Relaxed structures from a DFT study of these cases:
- tetrakis(ethylmethylamido)hafnium adsorbed on a full inhibitor layer of butanethiol (bound by BuSH + OH* → C4H9S* + H2O; 3.3 per nm²) on amorphous HfO2 with 6.7 OH per nm²
- the reaction Hf(NEtMe)4 → HfC12H32N4(H)* (in which the surface's O-H bond parts, with what it took from the surface in brackets; Hf(NEtMe)4 = tetrakis(ethylmethylamido)hafnium) at a full inhibitor layer of butanethiol (bound by BuSH + OH* → C4H9S* + H2O; 3.3 per nm²) on amorphous HfO2 with 6.7 OH per nm²
- the reaction [C4H9S]* + Hf(NEtMe)4 → NEtMe* + [C4H9S]Hf(NEtMe)3 (Hf(NEtMe)4 = tetrakis(ethylmethylamido)hafnium) at a full inhibitor layer of butanethiol (bound by BuSH + OH* → C4H9S* + H2O; 3.3 per nm²) on amorphous HfO2 with 6.7 OH per nm²
- the reaction O-H* + Hf(NEtMe)4 → O-Hf(NEtMe)3* + HNEtMe (Hf(NEtMe)4 = tetrakis(ethylmethylamido)hafnium) at a full inhibitor layer of butanethiol (bound by BuSH + OH* → C4H9S* + H2O; 3.3 per nm²) on amorphous HfO2 with 6.7 OH per nm²
- tetrakis(ethylmethylamido)hafnium adsorbed on a full inhibitor layer of butanethiol (bound by BuSH + OH* → C4H9S* + H2O; 3.3 per nm²), less one molecule per cell, on amorphous HfO2 with 6.7 OH per nm²
- the reaction Hf(NEtMe)4 → HfC12H32N4(H)* (in which the surface's O-H bond parts, with what it took from the surface in brackets; Hf(NEtMe)4 = tetrakis(ethylmethylamido)hafnium) at a full inhibitor layer of butanethiol (bound by BuSH + OH* → C4H9S* + H2O; 3.3 per nm²), less one molecule per cell, on amorphous HfO2 with 6.7 OH per nm²
- the reaction O-H* + Hf(NEtMe)4 → O-Hf(NEtMe)3* + HNEtMe (Hf(NEtMe)4 = tetrakis(ethylmethylamido)hafnium) at a full inhibitor layer of butanethiol (bound by BuSH + OH* → C4H9S* + H2O; 3.3 per nm²), less one molecule per cell, on amorphous HfO2 with 6.7 OH per nm²
- the reaction [C4H9S]* + Hf(NEtMe)4 → NEtMe* + [C4H9S]Hf(NEtMe)3 (Hf(NEtMe)4 = tetrakis(ethylmethylamido)hafnium) at a full inhibitor layer of butanethiol (bound by BuSH + OH* → C4H9S* + H2O; 3.3 per nm²), less one molecule per cell, on amorphous HfO2 with 6.7 OH per nm²

They can include metastable forms and reference structures, such as a clean host or a free molecule. Learned potentials proposed many of the starting structures, and made any amorphous part.

A slab (C24H70Hf29N4O60S3), relaxed in r2SCAN+rVV10 with the first 49 atoms held:
190
Lattice="11.0452 0 0 -0.3012 10.8186 0 0 0 35" pbc="T T F"
H 3.936 6.808 6
O 4.147 7.473 6.655
H 0.503 1.544 7.021
H 2.618 3.776 7.005
O 1.034 0.885 7.479
O 1.971 3.436 7.627
H 6.892 8.544 7.691
O 1.544 9.102 7.869
O 9.528 8.735 8.066
Hf 3.057 7.979 8.209
H 4.377 10.627 8.22
O 2.018 6.307 8.3
O 4.565 9.685 8.311
O 6.901 8.257 8.61
Hf -0.088 9.996 8.559
O 10.165 4.413 8.75
Hf 2.333 1.742 8.914
O 4.261 1.958 8.916
Hf 1.026 4.792 8.981
H 6.879 6.044 8.958
O 9.872 0.572 9.287
O 6.962 5.309 9.578
O 7.571 2.533 9.751
Hf 8.725 8.243 9.782
O 1.72 0.124 9.932
Hf 5.617 9.168 10.042
O 1.548 3.061 10.13
Hf 8.717 4.309 10.109
O 3.958 7.954 10.117
Hf 5.618 2.347 10.356
O 9.403 6.454 10.389
O 10.53 9.066 10.431
O 5.564 0.263 10.567
Hf 8.797 1.012 10.78
O 7.66 9.826 10.836
O 0.983 5.385 10.872
O 5.046 4.194 10.951
O 6.887 7.56 10.973
O 9.74 2.813 11.216
Hf 6.206 5.764 11.69
O 1.466 8.172 11.661
Hf 0.733 10.249 11.7
Hf -0.152 6.857 11.828
Hf 0.517 3.438 11.92
O 7.726 4.499 11.956
O 4.279 2.079 12.061
O 6.846 1.814 12.203
Hf 3.387 7.977 12.179
O 5.192 9.052 12.168
O 9.973 0.193 12.26
O 1.008 1.504 12.357
O 4.18 6.151 12.362
O 10.27 5.033 12.606
O 2.802 10.18 12.589
Hf 5.143 0.322 12.683
Hf 7.378 8.71 12.736
Hf 4.018 3.962 12.797
O 9.396 8.12 12.795
O 2.034 4.152 13.193
O 6.822 6.866 13.402
O 6.674 10.45 13.532
Hf 7.385 3.179 13.59
O 5.773 4.377 13.606
O 0.427 9.904 13.711
O 0.39 6.844 13.908
Hf 10.783 1.079 13.994
O 8.836 1.783 14.288
O -0.03 3.151 14.254
O 3.037 8.062 14.268
O 3.772 2.784 14.527
O 4.414 0.166 14.633
Hf 10.256 5.13 14.59
Hf 10.135 8.606 14.738
Hf 2.234 10.08 14.723
O 8.253 4.735 14.85
O 7.888 8.713 14.919
O 6.451 1.895 15.01
O 1.585 1.18 15.051
Hf 7.881 0.236 15.158
Hf 1.927 3.353 15.152
H 4.859 7.444 15.157
Hf 7.477 6.665 15.286
Hf 1.891 6.808 15.418
O 9.58 10.535 15.354
O 3.249 5.197 15.483
O 9.501 6.838 15.597
O 5.451 7.043 15.817
O 0.906 8.593 15.815
O 0.78 5.038 15.864
Hf 4.617 1.726 15.98
H 6.338 3.614 16.413
O 5.418 3.618 16.704
H 10.193 3.01 16.842
O 2.895 2.732 16.97
Hf 4.523 5.489 17.011
H 1.081 0.353 17.082
O 2.987 7.108 17.203
S 3.043 10.437 17.232
S 6.678 0.611 17.386
H 3.137 8.05 17.408
H 9.822 5.438 17.621
H 7.827 3.871 17.653
H 3.041 3.267 17.769
S 7.001 6.122 17.805
C 1.697 0.049 17.926
C 10.124 2.628 17.867
H 9.858 10.277 17.883
H 10.905 1.879 17.993
H 9.162 2.117 17.956
H 0.876 8.808 18.091
C 7.962 4.674 18.377
C 9.439 4.99 18.544
H 1.829 0.929 18.554
H 9.725 7.886 18.614
H 6.605 9.329 18.561
C 0.733 9.724 18.666
O 3.956 4.903 18.771
C 10.282 9.958 18.842
C 6.238 10.323 18.827
C 10.275 3.757 18.879
H 0.282 4.061 18.927
H 5.168 10.24 19.037
H 7.496 4.362 19.314
H 9.562 5.745 19.324
H 2.829 6.385 19.252
C 9.568 8.705 19.32
H 3.529 1.333 19.426
H 0.74 6.975 19.397
H 8.493 8.847 19.406
H 4.88 2.456 19.498
H 2.987 8.655 19.519
H 10.123 10.788 19.54
H 1.191 9.575 19.647
H 8.361 0.158 19.744
H 10.011 3.388 19.879
C 7.302 0.097 20.001
C 4.147 1.919 20.115
H 4.413 7.802 20.062
H 6.974 1.129 20.158
N 2.672 6.676 20.218
C 3.358 7.99 20.304
H 9.931 8.38 20.299
C 1.203 6.718 20.351
H 7.86 6.67 20.442
H 0.814 1.932 20.632
H 4.707 1.199 20.737
H 0.833 5.741 20.671
H 1.819 0.482 20.761
N 3.391 2.84 20.942
Hf 3.98 4.785 20.855
H 0.891 7.452 21.089
H 6.926 9.047 21.071
C 1.425 1.335 21.314
H 7.752 3.591 21.318
C 6.826 10.116 21.287
N 5.977 4.782 21.355
H 6.241 2.709 21.519
C 7.848 6.45 21.51
H 3.747 9.644 21.598
H 8.586 5.669 21.712
H 5.749 6.83 21.709
C 3.255 8.671 21.651
H 5.81 10.256 21.668
C 6.753 3.638 21.778
C 2.543 2.179 21.914
H 2.219 8.857 21.942
C 6.455 6.021 21.953
H 8.856 10.327 22.009
H 0.778 0.945 22.104
H 8.164 7.346 22.051
H 3.729 8.079 22.432
C 7.836 10.524 22.351
H 8.063 0.774 22.569
H 3.156 1.532 22.567
H 2.105 2.949 22.552
H 1.757 6.623 22.7
N 3.282 5.221 22.785
H 6.908 3.634 22.871
H 6.438 5.935 23.054
H 4.589 3.631 23.29
H 7.683 9.981 23.285
C 2.205 5.949 23.425
H 1.404 5.25 23.734
C 3.951 4.375 23.772
H 3.221 3.819 24.382
H 3.462 7.403 24.449
H 4.581 4.946 24.464
C 2.603 6.761 24.659
H 1.772 7.396 24.974
H 2.865 6.121 25.502

A slab (C21H61Hf29N3O60S3), relaxed in r2SCAN+rVV10 with the first 49 atoms held:
177
Lattice="11.0452 0 0 -0.3012 10.8186 0 0 0 35" pbc="T T F"
H 3.936 6.808 6
O 4.147 7.473 6.655
H 0.503 1.544 7.021
H 2.618 3.776 7.005
O 1.034 0.885 7.479
O 1.971 3.436 7.627
H 6.892 8.544 7.691
O 1.544 9.102 7.869
O 9.528 8.735 8.066
Hf 3.057 7.979 8.209
H 4.377 10.627 8.22
O 2.018 6.307 8.3
O 4.565 9.685 8.311
O 6.901 8.257 8.61
Hf -0.088 9.996 8.559
O 10.165 4.413 8.75
Hf 2.333 1.742 8.914
O 4.261 1.958 8.916
Hf 1.026 4.792 8.981
H 6.879 6.044 8.958
O 9.872 0.572 9.287
O 6.962 5.309 9.578
O 7.571 2.533 9.751
Hf 8.725 8.243 9.782
O 1.72 0.124 9.932
Hf 5.617 9.168 10.042
O 1.548 3.061 10.13
Hf 8.717 4.309 10.109
O 3.958 7.954 10.117
Hf 5.618 2.347 10.356
O 9.403 6.454 10.389
O 10.53 9.066 10.431
O 5.564 0.263 10.567
Hf 8.797 1.012 10.78
O 7.66 9.826 10.836
O 0.983 5.385 10.872
O 5.046 4.194 10.951
O 6.887 7.56 10.973
O 9.74 2.813 11.216
Hf 6.206 5.764 11.69
O 1.466 8.172 11.661
Hf 0.733 10.249 11.7
Hf -0.152 6.857 11.828
Hf 0.517 3.438 11.92
O 7.726 4.499 11.956
O 4.279 2.079 12.061
O 6.846 1.814 12.203
Hf 3.387 7.977 12.179
O 5.192 9.052 12.168
O 9.972 0.192 12.26
O 1.007 1.503 12.356
O 4.181 6.152 12.36
O 10.273 5.034 12.61
O 2.803 10.182 12.589
Hf 5.139 0.32 12.681
Hf 7.379 8.711 12.737
Hf 4.019 3.962 12.798
O 9.397 8.122 12.795
O 2.034 4.146 13.186
O 6.83 6.865 13.401
O 6.67 10.448 13.535
Hf 7.385 3.18 13.591
O 5.775 4.38 13.606
O 0.428 9.903 13.712
O 0.39 6.849 13.91
Hf 10.782 1.076 13.994
O 8.838 1.785 14.283
O -0.031 3.148 14.253
O 3.034 8.066 14.266
O 3.773 2.78 14.523
O 4.416 0.169 14.633
Hf 10.262 5.129 14.593
Hf 10.135 8.608 14.74
Hf 2.235 10.084 14.731
O 8.259 4.737 14.848
O 7.893 8.71 14.919
O 6.456 1.903 15.018
O 1.582 1.177 15.053
Hf 1.926 3.339 15.145
H 4.873 7.47 15.146
Hf 7.883 0.241 15.158
Hf 7.486 6.662 15.286
O 3.264 5.209 15.449
Hf 1.885 6.823 15.42
O 9.58 10.535 15.356
O 9.508 6.837 15.601
O 5.459 7.054 15.804
O 0.909 8.602 15.821
O 0.795 5.035 15.857
Hf 4.62 1.727 15.981
H 6.327 3.628 16.433
O 5.401 3.632 16.701
H 10.363 2.964 16.949
O 2.888 2.723 16.958
Hf 4.503 5.519 16.966
H 1.069 0.276 17.144
O 3.005 7.102 17.183
S 3.067 10.444 17.235
S 6.702 0.588 17.388
H 3.128 8.019 17.485
H 3.046 3.303 17.724
H 7.807 3.84 17.65
H 9.824 5.37 17.683
S 6.991 6.102 17.805
H 9.158 2.108 17.913
C 1.731 0.015 17.969
C 10.143 2.58 17.953
H 9.915 10.07 18.051
H 10.868 1.798 18.172
H 1.024 8.747 18.188
C 7.93 4.638 18.384
H 6.754 9.249 18.423
H 1.85 0.913 18.576
C 9.403 4.939 18.597
O 3.866 4.818 18.697
C 6.309 10.193 18.748
H 9.982 7.712 18.834
C 0.859 9.668 18.752
H 5.245 10.02 18.927
C 10.206 3.699 18.984
C 10.407 9.812 18.997
H 0.203 4.003 19.132
H 7.445 4.318 19.311
H 9.51 5.699 19.373
C 9.817 8.524 19.545
H 4.681 1.86 19.748
H 8.742 8.595 19.714
H 1.375 9.555 19.709
H 10.22 10.65 19.679
H 8.377 0.015 19.78
H 2.155 6.946 19.819
H 3.296 0.806 19.948
H 9.853 3.322 19.953
C 7.006 10.743 19.983
H 6.951 0.941 20.176
H 4.433 7.833 20.216
H 3.271 9.152 20.361
C 3.943 1.507 20.485
H 7.675 6.469 20.549
H 10.287 8.238 20.491
Hf 3.958 4.468 20.623
H 0.609 1.913 20.71
C 2.47 7.173 20.843
C 3.592 8.209 20.808
H 6.937 8.826 20.967
N 3.227 2.624 21.07
H 1.434 0.424 21.189
H 4.495 0.928 21.244
C 6.779 9.88 21.218
H 7.604 3.373 21.405
H 1.591 7.585 21.36
C 1.096 1.4 21.541
N 5.824 4.562 21.499
N 2.888 5.937 21.494
H 5.732 9.961 21.525
H 6.097 2.478 21.566
C 7.723 6.209 21.608
H 8.469 5.422 21.736
H 3.962 8.424 21.813
C 6.604 3.396 21.866
H 5.641 6.592 21.945
C 2.254 2.237 22.076
C 6.35 5.775 22.114
H 8.743 10.141 22.091
H 8.074 7.085 22.159
H 0.352 1.228 22.324
C 7.695 10.28 22.367
H 1.85 3.151 22.526
H 7.859 0.515 22.625
H 2.753 1.679 22.887
C 2.845 5.991 22.944
H 6.753 3.344 22.957
H 6.405 5.631 23.207
H 1.813 6.056 23.314
H 7.502 9.688 23.264
H 3.29 5.086 23.375
H 3.403 6.844 23.354

A slab (C12H38Hf28O60S3), relaxed in r2SCAN+rVV10 with the first 49 atoms held:
141
Lattice="11.0452 0 0 -0.3012 10.8186 0 0 0 30" pbc="T T F"
H 3.936 6.808 6
O 4.147 7.473 6.655
H 0.503 1.544 7.021
H 2.618 3.776 7.005
O 1.034 0.885 7.479
O 1.971 3.436 7.627
H 6.892 8.544 7.691
O 1.544 9.102 7.87
O 9.528 8.735 8.066
Hf 3.057 7.979 8.209
H 4.377 10.627 8.22
O 2.018 6.307 8.3
O 4.565 9.685 8.312
O 6.901 8.257 8.61
Hf -0.088 9.996 8.559
O 10.165 4.413 8.75
Hf 2.333 1.742 8.914
O 4.261 1.958 8.916
Hf 1.026 4.792 8.981
H 6.879 6.044 8.958
O 9.872 0.572 9.287
O 6.962 5.309 9.578
O 7.571 2.533 9.751
Hf 8.725 8.243 9.782
O 1.72 0.124 9.932
Hf 5.617 9.168 10.042
O 1.548 3.061 10.13
Hf 8.717 4.309 10.109
O 3.958 7.954 10.117
Hf 5.618 2.347 10.356
O 9.403 6.454 10.389
O 10.53 9.066 10.431
O 5.564 0.263 10.567
Hf 8.797 1.012 10.78
O 7.66 9.826 10.836
O 0.983 5.385 10.872
O 5.046 4.194 10.951
O 6.887 7.56 10.973
O 9.74 2.813 11.216
Hf 6.206 5.764 11.69
O 1.466 8.172 11.661
Hf 0.733 10.249 11.7
Hf -0.152 6.857 11.828
Hf 0.517 3.438 11.92
O 7.726 4.499 11.956
O 4.279 2.079 12.061
O 6.846 1.814 12.203
Hf 3.387 7.977 12.179
O 5.192 9.052 12.168
O 9.966 0.19 12.262
O 1.004 1.5 12.361
O 4.178 6.15 12.356
O 10.281 5.031 12.611
O 2.798 10.186 12.586
Hf 5.137 0.318 12.68
Hf 7.379 8.713 12.736
Hf 4.022 3.963 12.804
O 9.396 8.115 12.8
O 2.036 4.126 13.185
O 6.823 6.868 13.4
O 6.666 10.447 13.536
Hf 7.38 3.183 13.599
O 5.775 4.388 13.616
O 0.421 9.894 13.709
O 0.399 6.847 13.907
Hf 10.776 1.072 13.995
O 8.838 1.793 14.288
O -0.029 3.141 14.271
O 3.04 8.069 14.261
O 3.787 2.764 14.53
O 4.422 0.15 14.636
Hf 10.282 5.127 14.592
Hf 10.135 8.61 14.746
Hf 2.224 10.085 14.731
O 8.279 4.741 14.822
O 7.896 8.706 14.919
O 6.458 1.915 15.034
O 1.572 1.159 15.062
Hf 1.932 3.313 15.147
Hf 7.88 0.247 15.156
H 4.897 7.532 15.195
Hf 7.499 6.661 15.274
O 3.304 5.207 15.394
Hf 1.896 6.826 15.408
O 9.577 10.535 15.354
O 9.518 6.832 15.603
O 5.478 7.08 15.833
O 0.915 8.596 15.828
O 0.83 5.034 15.851
Hf 4.624 1.703 15.99
H 6.317 3.546 16.767
O 5.356 3.572 16.823
O 2.865 2.676 16.947
Hf 4.517 5.499 16.907
H 8.06 3.848 17.185
O 3.043 7.108 17.157
S 3.131 10.392 17.184
S 6.755 0.519 17.412
H 10.356 3.103 17.426
H 3.214 8.043 17.379
H 1.131 0.124 17.57
H 3.02 3.293 17.691
H 9.885 5.52 17.76
S 7.054 5.969 17.764
C 8.048 4.461 18.094
H 5.446 9.283 18.112
H 7.213 9.201 18.184
C 1.656 10.675 18.23
H 9.783 10.252 18.256
C 10.375 3.533 18.439
H 9.862 8.493 18.4
H 1.289 8.571 18.39
C 6.346 9.815 18.427
O 3.578 4.825 18.535
C 9.49 4.781 18.463
H 0.366 3.839 18.612
H 2.174 0.718 18.866
H 7.536 3.903 18.879
H 2.915 5.366 18.969
C 9.855 9.428 18.97
C 1.353 9.434 19.058
H 8.998 2.028 19.203
C 9.971 2.462 19.443
H 10.696 1.647 19.451
H 9.519 5.245 19.455
H 8.951 9.439 19.58
H 2.192 9.251 19.739
H 5.278 1.007 19.798
C 0.051 9.529 19.848
C 6.297 10.132 19.913
H 4.164 10.3 20.068
H 7.186 10.709 20.193
C 5.348 0.064 20.351
H 0.03 10.46 20.427
H 9.918 2.874 20.455
H 6.358 9.18 20.456
H 0.031 8.718 20.582
C 5.335 0.342 21.847
H 4.433 0.877 22.148
H 6.195 0.949 22.139
H 5.077 10.231 22.42

A slab (C24H70Hf29N4O60S3), relaxed in r2SCAN+rVV10 with the first 49 atoms held:
190
Lattice="11.0452 0 0 -0.3012 10.8186 0 0 0 35" pbc="T T F"
H 3.936 6.808 6
O 4.147 7.473 6.655
H 0.503 1.544 7.021
H 2.618 3.776 7.005
O 1.034 0.885 7.479
O 1.971 3.436 7.627
H 6.892 8.544 7.691
O 1.544 9.102 7.869
O 9.528 8.735 8.066
Hf 3.057 7.979 8.209
H 4.377 10.627 8.22
O 2.018 6.307 8.3
O 4.565 9.685 8.311
O 6.901 8.257 8.61
Hf -0.088 9.996 8.559
O 10.165 4.413 8.75
Hf 2.333 1.742 8.914
O 4.261 1.958 8.916
Hf 1.026 4.792 8.981
H 6.879 6.044 8.958
O 9.872 0.572 9.287
O 6.962 5.309 9.578
O 7.571 2.533 9.751
Hf 8.725 8.243 9.782
O 1.72 0.124 9.932
Hf 5.617 9.168 10.042
O 1.548 3.061 10.13
Hf 8.717 4.309 10.109
O 3.958 7.954 10.117
Hf 5.618 2.347 10.356
O 9.403 6.454 10.389
O 10.53 9.066 10.431
O 5.564 0.263 10.567
Hf 8.797 1.012 10.78
O 7.66 9.826 10.836
O 0.983 5.385 10.872
O 5.046 4.194 10.951
O 6.887 7.56 10.973
O 9.74 2.813 11.216
Hf 6.206 5.764 11.69
O 1.466 8.172 11.661
Hf 0.733 10.249 11.7
Hf -0.152 6.857 11.828
Hf 0.517 3.438 11.92
O 7.726 4.499 11.956
O 4.279 2.079 12.061
O 6.846 1.814 12.203
Hf 3.387 7.977 12.179
O 5.192 9.052 12.168
O 9.968 0.185 12.258
O 1.011 1.498 12.358
O 4.18 6.151 12.363
O 10.278 5.035 12.593
O 2.804 10.181 12.593
Hf 5.127 0.318 12.699
Hf 7.376 8.71 12.736
Hf 4.028 3.962 12.795
O 9.393 8.112 12.804
O 2.048 4.15 13.167
O 6.812 6.868 13.397
O 6.667 10.448 13.536
Hf 7.381 3.183 13.597
O 5.775 4.387 13.612
O 0.428 9.891 13.709
O 0.402 6.846 13.909
Hf 10.77 1.069 13.985
O -0.029 3.149 14.23
O 8.839 1.796 14.299
O 3.043 8.055 14.279
O 3.796 2.805 14.56
Hf 10.277 5.142 14.573
O 4.411 0.176 14.655
Hf 10.139 8.603 14.746
Hf 2.241 10.097 14.727
O 8.284 4.754 14.773
O 7.879 8.693 14.925
O 6.468 1.921 15.046
O 1.543 1.159 15.056
Hf 1.911 3.34 15.118
H 4.861 7.281 15.143
Hf 7.873 0.245 15.152
Hf 7.497 6.637 15.263
Hf 1.898 6.81 15.433
O 9.571 10.528 15.351
O 3.263 5.186 15.495
O 9.517 6.83 15.605
O 5.456 6.902 15.816
O 0.911 8.591 15.833
O 0.789 5.026 15.854
Hf 4.681 1.823 16.035
H 8.085 3.807 16.865
O 2.694 2.717 16.957
O 5.184 3.54 17.008
Hf 4.567 5.368 16.994
O 2.953 7.027 17.249
S 3.023 10.448 17.242
H 1.023 0.319 17.304
H 2.133 2.027 17.327
S 6.752 0.359 17.436
H 3.067 7.956 17.512
H 5.374 9.028 17.507
H 10.33 2.608 17.68
S 7.14 5.837 17.738
C 8.034 4.241 17.863
H 10.04 5.049 17.878
C 1.425 10.799 18.073
H 0.909 8.721 18.207
H 6.997 8.949 18.2
C 6.076 9.535 18.169
H 9.864 10.05 18.191
H 7.42 3.564 18.457
C 9.409 4.39 18.485
C 10.081 3.03 18.664
H 1.898 0.801 18.775
C 0.823 9.62 18.823
H 4.245 1.522 18.949
H 1.06 3.707 19.043
H 9.365 2.328 19.109
H 5.545 3.423 19.135
O 4.05 5.373 19.091
H 3.425 6.116 19.073
C 10.392 9.863 19.134
H 3.229 2.918 19.288
H 9.815 7.775 19.267
H 3.725 8.543 19.303
H 1.658 5.917 19.406
C 0.28 3.119 19.534
H 9.317 4.88 19.464
C 5.48 9.729 19.558
H 4.898 10.651 19.562
C 4.009 2.278 19.703
H 1.382 9.445 19.749
H 10.28 10.777 19.73
H 0.687 2.131 19.756
H 6.618 1.545 19.892
C 9.749 8.69 19.863
N 5.196 3.088 20.04
H 5.063 7.657 20.017
C 4.549 8.62 20.019
H 8.691 8.874 20.067
H 6.286 9.872 20.289
C 1.436 6.247 20.421
H 1.462 7.347 20.433
H 0.053 3.603 20.488
H 6.821 5.981 20.469
H 3.656 1.775 20.601
H 7.849 3.671 20.561
H 0.393 5.956 20.596
C 6.236 2.226 20.658
H 10.244 8.502 20.82
Hf 4.223 4.829 21.229
C 7.363 3.013 21.282
H 6.679 7.533 21.261
H 5.733 1.624 21.419
N 2.343 5.685 21.405
C 3.979 8.931 21.395
H 3.366 9.838 21.356
C 6.786 6.454 21.46
H 8.927 6.537 21.476
H 8.122 2.329 21.668
H 3.364 8.114 21.77
H 2.067 2.804 21.952
H 7.001 3.625 22.105
H 4.779 9.112 22.118
N 5.615 5.964 22.179
C 8.126 6.257 22.163
H 8.286 5.225 22.475
H 10.78 5.757 22.539
H 3.022 1.533 22.748
N 3.894 3.469 22.748
C 2.735 2.598 22.791
C 1.889 6.029 22.753
H 1.809 7.126 22.852
H 8.215 6.896 23.044
H 0.592 4.325 23.111
C 0.554 5.412 23.167
H 2.647 5.705 23.471
C 5.516 6.509 23.518
H 5.62 7.603 23.517
H 5.188 2.118 23.729
H 2.145 2.729 23.708
H 5.702 3.803 23.718
C 4.827 3.159 23.825
H 4.549 6.27 23.962
H 0.314 5.696 24.195
H 6.289 6.108 24.187
C 4.26 3.342 25.233
H 3.843 4.345 25.353
H 3.475 2.62 25.461
H 5.052 3.211 25.973

A slab (C24H70Hf29N4O60S3), relaxed in r2SCAN+rVV10 with the first 49 atoms held:
190
Lattice="11.0452 0 0 -0.3012 10.8186 0 0 0 35" pbc="T T F"
H 3.936 6.808 6
O 4.147 7.473 6.655
H 0.503 1.544 7.021
H 2.618 3.776 7.005
O 1.034 0.885 7.479
O 1.971 3.436 7.627
H 6.892 8.544 7.691
O 1.544 9.102 7.869
O 9.528 8.735 8.066
Hf 3.057 7.979 8.209
H 4.377 10.627 8.22
O 2.018 6.307 8.3
O 4.565 9.685 8.311
O 6.901 8.257 8.61
Hf -0.088 9.996 8.559
O 10.165 4.413 8.75
Hf 2.333 1.742 8.914
O 4.261 1.958 8.916
Hf 1.026 4.792 8.981
H 6.879 6.044 8.958
O 9.872 0.572 9.287
O 6.962 5.309 9.578
O 7.571 2.533 9.751
Hf 8.725 8.243 9.782
O 1.72 0.124 9.932
Hf 5.617 9.168 10.042
O 1.548 3.061 10.13
Hf 8.717 4.309 10.109
O 3.958 7.954 10.117
Hf 5.618 2.347 10.356
O 9.403 6.454 10.389
O 10.53 9.066 10.431
O 5.564 0.263 10.567
Hf 8.797 1.012 10.78
O 7.66 9.826 10.836
O 0.983 5.385 10.872
O 5.046 4.194 10.951
O 6.887 7.56 10.973
O 9.74 2.813 11.216
Hf 6.206 5.764 11.69
O 1.466 8.172 11.661
Hf 0.733 10.249 11.7
Hf -0.152 6.857 11.828
Hf 0.517 3.438 11.92
O 7.726 4.499 11.956
O 4.279 2.079 12.061
O 6.846 1.814 12.203
Hf 3.387 7.977 12.179
O 5.192 9.052 12.168
O 9.97 0.185 12.258
O 1.011 1.499 12.359
O 4.181 6.152 12.366
O 10.279 5.035 12.593
O 2.804 10.181 12.594
Hf 5.125 0.317 12.7
Hf 7.375 8.71 12.736
Hf 4.027 3.961 12.795
O 9.393 8.111 12.804
O 2.048 4.151 13.168
O 6.81 6.869 13.396
O 6.667 10.448 13.534
Hf 7.38 3.183 13.598
O 5.775 4.387 13.611
O 0.428 9.891 13.709
O 0.402 6.846 13.91
Hf 10.772 1.069 13.987
O -0.028 3.149 14.231
O 8.84 1.797 14.298
O 3.044 8.054 14.28
O 3.796 2.804 14.559
Hf 10.277 5.142 14.573
O 4.409 0.178 14.656
Hf 10.138 8.603 14.745
Hf 2.239 10.095 14.731
O 8.283 4.757 14.772
O 7.879 8.692 14.922
O 6.468 1.921 15.043
Hf 7.873 0.246 15.15
O 1.543 1.159 15.06
Hf 1.912 3.341 15.12
H 4.857 7.272 15.137
Hf 7.494 6.638 15.263
O 9.57 10.527 15.349
Hf 1.898 6.81 15.434
O 3.263 5.186 15.496
O 9.516 6.83 15.605
O 5.451 6.896 15.813
O 0.912 8.591 15.833
O 0.789 5.026 15.854
Hf 4.682 1.822 16.035
H 8.112 3.837 16.869
O 2.706 2.717 16.957
O 5.195 3.542 17.004
Hf 4.565 5.365 16.996
S 3.029 10.444 17.246
H 1.044 0.361 17.331
H 2.143 2.035 17.336
O 2.948 7.024 17.256
S 6.755 0.359 17.431
H 3.06 7.953 17.521
H 5.384 9.023 17.511
H 10.412 2.739 17.626
S 7.134 5.854 17.737
C 8.059 4.276 17.865
H 10.031 5.158 17.864
C 1.443 10.811 18.09
H 0.83 8.758 18.172
H 7.011 8.953 18.201
C 6.086 9.535 18.17
H 9.86 10.211 18.294
H 7.466 3.59 18.47
C 9.435 4.468 18.472
C 10.165 3.135 18.621
H 1.939 0.795 18.808
C 0.814 9.636 18.822
H 4.268 1.528 18.958
H 1.107 3.924 18.982
H 9.489 2.397 19.072
H 5.582 3.421 19.12
O 4.047 5.368 19.097
H 3.42 6.11 19.079
C 10.413 9.95 19.204
H 3.265 2.934 19.297
H 9.709 7.898 19.272
H 3.762 8.503 19.35
C 0.377 3.27 19.466
H 9.337 4.941 19.459
H 1.758 6.25 19.529
H 0.85 2.301 19.638
C 5.495 9.732 19.559
H 4.889 10.639 19.554
C 4.043 2.29 19.709
H 1.402 9.4 19.717
H 10.686 0.023 19.844
H 6.645 1.537 19.879
C 9.727 8.788 19.909
N 5.24 3.095 20.031
H 5.136 7.655 20.044
C 4.599 8.607 20.048
H 8.692 9.029 20.166
H 6.304 9.907 20.28
H 0.141 3.7 20.443
H 7.912 3.647 20.528
H 6.923 5.966 20.471
H 3.694 1.796 20.615
C 6.277 2.226 20.645
C 1.494 6.388 20.58
H 0.47 6.005 20.673
H 1.446 7.471 20.77
H 10.247 8.527 20.835
Hf 4.275 4.842 21.228
C 7.42 3.002 21.257
H 6.773 7.517 21.268
H 5.774 1.634 21.414
C 4.057 8.921 21.434
H 3.419 9.81 21.401
N 2.418 5.741 21.491
C 6.879 6.436 21.462
H 9.017 6.551 21.511
H 8.17 2.309 21.645
H 3.475 8.091 21.836
H 2.092 2.868 21.939
H 7.07 3.626 22.077
H 4.871 9.131 22.133
N 5.7 5.944 22.166
C 8.211 6.237 22.178
H 8.387 5.198 22.459
N 3.943 3.468 22.731
H 10.856 6.097 22.749
H 2.969 1.582 22.798
C 2.739 2.662 22.795
H 0.445 4.455 22.905
C 1.991 5.983 22.871
H 8.277 6.848 23.081
H 2.04 7.064 23.096
C 0.585 5.492 23.217
H 2.699 5.488 23.539
C 5.581 6.489 23.505
H 5.724 7.579 23.511
H 5.179 2.065 23.71
H 2.146 2.865 23.697
H 5.776 3.723 23.673
C 4.873 3.124 23.798
H 4.592 6.285 23.917
H 6.32 6.058 24.195
H 0.432 5.546 24.298
C 4.337 3.35 25.212
H 3.99 4.379 25.336
H 3.509 2.681 25.452
H 5.128 3.169 25.942
